Relaxed crystal structures

Ra2Sb (I4/mmm), relaxed in r2SCAN+rVV10:
{"group": "I4/mmm", "cell": {"a": 5.403, "c": 19.326}, "sites": [["Ra", "4c", 0, 0.5, 0], ["Ra", "4e", 0, 0, 0.1803], ["Sb", "4e", 0, 0, 0.3665]]}

Ba2As (P21/c), relaxed in r2SCAN+rVV10:
{"group": "P2_1/c", "cell": {"a": 7.867, "b": 8.389, "c": 7.93, "beta": 102.28}, "sites": [["As", "4e", 0.2993, 0.0554, 0.1884], ["Ba", "4e", 0.0785, 0.3747, 0.2873], ["Ba", "4e", 0.4271, 0.7665, 0.4913]]}

Ba2Sb (P21/c), relaxed in r2SCAN+rVV10:
{"group": "P2_1/c", "cell": {"a": 8.013, "b": 8.971, "c": 8.18, "beta": 100.38}, "sites": [["Sb", "4e", 0.3024, 0.0572, 0.1964], ["Ba", "4e", 0.0899, 0.3877, 0.2761], ["Ba", "4e", 0.4139, 0.7658, 0.49]]}

Sr2As (P21/c), relaxed in r2SCAN+rVV10:
{"group": "P2_1/c", "cell": {"a": 7.454, "b": 7.923, "c": 7.523, "beta": 101.77}, "sites": [["As", "4e", 0.3002, 0.0564, 0.1907], ["Sr", "4e", 0.079, 0.3756, 0.287], ["Sr", "4e", 0.4242, 0.7645, 0.4907]]}

Ba2P (I4/mmm), relaxed in r2SCAN+rVV10:
{"group": "I4/mmm", "cell": {"a": 5.381, "c": 15.634}, "sites": [["Ba", "4c", 0, 0.5, 0], ["Ba", "4d", 0, 0.5, 0.25], ["P", "4e", 0, 0, 0.1332]]}

Ba2As (I4/mmm), relaxed in r2SCAN+rVV10:
{"group": "I4/mmm", "cell": {"a": 5.488, "c": 15.947}, "sites": [["Ba", "4c", 0, 0.5, 0], ["Ba", "4d", 0, 0.5, 0.25], ["As", "4e", 0, 0, 0.1325]]}

Ba2Sb (I4/mmm), relaxed in r2SCAN+rVV10:
{"group": "I4/mmm", "cell": {"a": 5.768, "c": 16.827}, "sites": [["Ba", "4c", 0, 0.5, 0], ["Ba", "4d", 0, 0.5, 0.25], ["Sb", "4e", 0, 0, 0.1317]]}
